Relaxed structures: P42/mnm FeF2(001) on P-3m1 Er2O2Se(0001)

3 cells of FeF2(001) on 5 of Er2O2Se(0001), with [110] along [1-100]; the film is strained by −0.1% and −3.9% in the plane and +2.0% along its normal. The learned potential PET-MAD placed the film on the substrate, for up to three pairs of terminations. DFT then relaxed up to 6 Å on each side of the interface, with the rest of the substrate held and the rest of the film rigid, and the same atoms of each slab alone.

The interface (30 Er, 84 F, 42 Fe, 30 O and 15 Se atoms), relaxed in r2SCAN+rVV10:
201
Lattice="0 6.5249 0 -9.418 -3.2625 0 0 0 56" pbc="T T F"
O -5.651 -1.088 6.898
O -7.534 2.175 6.898
O -3.767 2.175 6.898
O 0 2.175 6.898
O -1.884 5.437 6.898
Er -7.536 -2.176 7.482
Er -5.652 1.087 7.482
Er -1.885 1.087 7.482
Er -3.768 4.349 7.482
Er -0.001 4.349 7.482
Se -7.535 0.002 9.487
Se -3.767 0.002 9.487
Se 0 0.002 9.487
Se -5.651 3.264 9.487
Se -1.884 3.264 9.487
Er -5.654 -1.089 11.49
Er -7.538 2.174 11.49
Er -3.771 2.174 11.49
Er -0.004 2.174 11.49
Er -1.887 5.436 11.49
O -7.534 -2.175 12.082
O -5.651 1.087 12.082
O -1.884 1.087 12.082
O -3.767 4.35 12.082
O 0 4.35 12.082
O -5.651 -1.087 13.765
O -7.534 2.175 13.765
O -3.767 2.175 13.765
O 0 2.175 13.765
O -1.884 5.438 13.765
Er -7.534 -2.175 14.322
Er -5.651 1.087 14.322
Er -1.884 1.087 14.322
Er -3.767 4.35 14.322
Er 0 4.35 14.322
Se -7.534 0 16.279
Se -3.767 0 16.279
Se 0 0 16.279
Se -5.651 3.263 16.279
Se -1.884 3.263 16.279
Er -5.651 -1.087 18.237
Er -7.534 2.175 18.237
Er -3.767 2.175 18.237
Er 0 2.175 18.237
Er -1.884 5.438 18.237
O -7.534 -2.175 18.793
O -5.651 1.087 18.793
O -1.884 1.087 18.793
O -3.767 4.35 18.793
O 0 4.35 18.793
O -5.651 -1.087 20.477
O -7.534 2.175 20.477
O -3.767 2.175 20.477
O 0 2.175 20.477
O -1.884 5.438 20.477
Er -7.539 -2.172 21.038
Er -9.413 1.09 21.038
Er -5.652 1.086 21.033
Er -1.883 1.086 21.033
Er -3.768 4.35 21.035
Se -7.497 0.026 22.948
Se -0.036 0.025 22.947
Se -5.602 3.235 23.031
Se -1.935 3.234 23.028
Se -3.769 -0.024 23.07
Er -9.38 -0.961 24.906
Er -7.575 2.303 24.916
Er -5.738 -1.151 24.973
Er -1.795 5.372 24.967
Er -3.768 2.044 25.082
O -7.627 -2.09 25.304
O -9.325 1.166 25.301
O -5.746 1.016 25.59
O -1.793 1.014 25.582
O -3.771 4.258 25.577
F -7.101 2.662 27.233
F -0.484 2.674 27.234
F -6.324 -1.127 27.345
F -3.762 2.246 27.341
F -1.266 5.393 27.309
Fe -6.457 0.818 27.398
Fe -1.097 0.828 27.396
F -3.802 -0.315 27.545
Fe -3.76 4.259 27.504
F -8.902 -2.51 28.896
F -8.073 0.681 28.904
Fe -6.978 4.039 28.921
Fe -0.579 4.044 28.912
Fe -3.795 0.961 29.133
F -5.034 3.927 29.127
F -2.519 4.016 29.148
F -1.888 0.862 29.236
F -5.698 1.117 29.236
F -6.893 -1.167 30.683
F -3.882 -0.445 30.745
F -7.102 2.798 30.748
F -0.587 2.783 30.72
F -0.557 5.341 30.693
Fe -7.007 0.809 30.76
Fe -0.556 0.797 30.761
F -3.688 2.153 30.85
Fe -3.791 4.119 30.786
F -8.848 -2.322 32.456
F -8.141 0.693 32.454
F -1.863 0.693 32.454
Fe -3.786 0.817 32.455
F -5.708 0.941 32.456
F -5.002 3.955 32.454
Fe -6.925 4.079 32.455
Fe -0.646 4.079 32.455
F -2.569 4.203 32.456
F -6.821 -1.154 34.153
F -3.895 -0.475 34.154
Fe -6.927 0.817 34.154
Fe -0.648 0.817 34.154
F -3.682 2.109 34.153
F -7.034 2.787 34.154
F -0.755 2.787 34.154
Fe -3.787 4.079 34.154
F -0.542 5.371 34.153
F -8.848 -2.322 35.854
F -8.141 0.693 35.853
F -1.863 0.693 35.853
Fe -3.786 0.817 35.853
F -5.708 0.941 35.854
F -5.002 3.955 35.853
Fe -6.925 4.079 35.853
Fe -0.646 4.079 35.853
F -2.569 4.203 35.854
F -6.821 -1.154 37.551
F -3.895 -0.475 37.553
Fe -6.927 0.817 37.553
Fe -0.648 0.817 37.553
F -3.682 2.109 37.551
F -7.034 2.787 37.553
F -0.755 2.787 37.553
Fe -3.787 4.079 37.553
F -0.542 5.371 37.551
F -8.848 -2.322 39.252
F -8.141 0.693 39.251
F -1.863 0.693 39.251
Fe -3.786 0.817 39.251
F -5.708 0.941 39.252
F -5.002 3.955 39.251
Fe -6.925 4.079 39.251
Fe -0.646 4.079 39.251
F -2.569 4.203 39.252
F -6.821 -1.154 40.95
F -3.682 2.109 40.95
F -0.542 5.371 40.95
F -3.895 -0.475 40.951
Fe -6.927 0.817 40.951
Fe -0.648 0.817 40.951
F -7.034 2.787 40.951
F -0.755 2.787 40.951
Fe -3.787 4.079 40.951
F -8.141 0.693 42.649
F -1.863 0.693 42.649
Fe -3.786 0.817 42.649
F -5.002 3.955 42.649
Fe -6.925 4.079 42.649
Fe -0.646 4.079 42.649
F -8.848 -2.322 42.65
F -5.708 0.941 42.65
F -2.569 4.203 42.65
F -6.821 -1.154 44.348
F -3.895 -0.475 44.349
Fe -6.927 0.817 44.349
Fe -0.648 0.817 44.349
F -3.682 2.109 44.348
F -7.034 2.787 44.349
F -0.755 2.787 44.349
Fe -3.787 4.079 44.349
F -0.542 5.371 44.348
Fe -3.787 0.817 45.897
Fe -6.926 4.08 45.897
Fe -0.648 4.08 45.897
F -8.849 -2.352 45.984
F -8.143 0.725 45.983
F -1.864 0.725 45.983
F -5.71 0.91 45.984
F -5.004 3.987 45.983
F -2.57 4.173 45.984
F -6.851 -1.129 47.494
F -3.86 -0.501 47.496
F -3.712 2.134 47.494
F -7 2.761 47.496
F -0.721 2.761 47.496
F -0.572 5.396 47.494
Fe -6.926 0.816 47.698
Fe -0.647 0.816 47.698
Fe -3.787 4.079 47.698
Fe -3.786 0.818 48.983
Fe -6.925 4.081 48.983
Fe -0.647 4.081 48.983
F -8.742 -2.397 49.246
F -8.247 0.765 49.247
F -1.969 0.765 49.247
F -5.603 0.865 49.246
F -5.108 4.027 49.247
F -2.463 4.128 49.246

The strained slab of P42/mnm FeF2(001) alone (84 F and 42 Fe atoms), relaxed in r2SCAN+rVV10:
126
Lattice="0 6.5249 0 -9.418 -3.2625 0 0 0 35.84" pbc="T T F"
F -6.885 -1.053 6.907
F -3.827 -0.603 6.909
F -3.743 2.211 6.909
F -6.968 2.658 6.908
F -0.688 2.66 6.911
F -0.605 5.475 6.909
Fe -6.925 0.802 7.03
Fe -0.646 0.805 7.031
Fe -3.785 4.067 7.031
Fe -3.785 0.804 8.528
Fe -6.925 4.066 8.528
Fe -0.646 4.069 8.529
F -8.826 -2.373 8.655
F -8.163 0.718 8.655
F -1.884 0.72 8.655
F -5.686 0.885 8.655
F -5.025 3.981 8.655
F -2.547 4.151 8.656
F -6.843 -1.168 10.274
F -3.865 -0.486 10.274
Fe -6.925 0.803 10.314
Fe -0.646 0.806 10.314
F -3.706 2.096 10.274
F -7.004 2.775 10.274
F -0.726 2.777 10.274
Fe -3.786 4.067 10.314
F -0.565 5.36 10.276
F -8.849 -2.334 11.972
F -8.142 0.68 11.97
F -1.864 0.68 11.97
Fe -3.787 0.805 11.97
F -5.71 0.928 11.972
F -5.003 3.943 11.97
Fe -6.926 4.067 11.97
Fe -0.647 4.067 11.97
F -2.57 4.191 11.972
F -6.822 -1.166 13.669
F -3.896 -0.488 13.67
Fe -6.928 0.805 13.67
Fe -0.649 0.805 13.67
F -3.683 2.096 13.669
F -7.035 2.775 13.67
F -0.756 2.775 13.67
Fe -3.788 4.067 13.67
F -0.543 5.359 13.669
F -8.849 -2.334 15.37
F -8.142 0.68 15.368
F -1.864 0.68 15.368
Fe -3.787 0.805 15.369
F -5.71 0.928 15.37
F -5.003 3.943 15.368
Fe -6.926 4.067 15.369
Fe -0.647 4.067 15.369
F -2.57 4.191 15.37
F -6.822 -1.166 17.067
F -3.896 -0.488 17.068
Fe -6.928 0.805 17.068
Fe -0.649 0.805 17.068
F -3.683 2.096 17.067
F -7.035 2.775 17.068
F -0.756 2.775 17.068
Fe -3.788 4.067 17.068
F -0.543 5.359 17.067
F -8.849 -2.334 18.768
F -8.142 0.68 18.767
F -1.864 0.68 18.767
Fe -3.787 0.805 18.767
F -5.71 0.928 18.768
F -5.003 3.943 18.767
Fe -6.926 4.067 18.767
Fe -0.647 4.067 18.767
F -2.57 4.191 18.768
F -6.822 -1.166 20.465
F -3.896 -0.488 20.466
Fe -6.928 0.805 20.466
Fe -0.649 0.805 20.466
F -3.683 2.096 20.465
F -7.035 2.775 20.466
F -0.756 2.775 20.466
Fe -3.788 4.067 20.466
F -0.543 5.359 20.465
F -8.849 -2.334 22.166
F -8.142 0.68 22.165
F -1.864 0.68 22.165
Fe -3.787 0.805 22.165
F -5.71 0.928 22.166
F -5.003 3.943 22.165
Fe -6.926 4.067 22.165
Fe -0.647 4.067 22.165
F -2.57 4.191 22.166
F -6.822 -1.166 23.863
F -3.896 -0.488 23.865
Fe -6.928 0.805 23.865
Fe -0.649 0.805 23.865
F -3.683 2.096 23.863
F -7.035 2.775 23.865
F -0.756 2.775 23.865
Fe -3.788 4.067 23.865
F -0.543 5.359 23.863
Fe -3.788 0.805 25.413
Fe -6.927 4.068 25.413
Fe -0.649 4.068 25.413
F -8.85 -2.365 25.499
F -8.144 0.713 25.499
F -1.865 0.713 25.499
F -5.71 0.898 25.499
F -5.005 3.975 25.499
F -2.571 4.16 25.499
F -6.852 -1.141 27.01
F -3.861 -0.514 27.011
F -3.713 2.122 27.01
F -7 2.749 27.011
F -0.722 2.749 27.011
F -0.573 5.384 27.01
Fe -6.927 0.804 27.214
Fe -0.648 0.804 27.214
Fe -3.788 4.066 27.214
Fe -3.787 0.806 28.499
Fe -6.926 4.068 28.499
Fe -0.648 4.068 28.499
F -8.743 -2.41 28.762
F -8.248 0.752 28.763
F -1.97 0.752 28.763
F -5.604 0.853 28.762
F -5.109 4.015 28.763
F -2.464 4.115 28.762
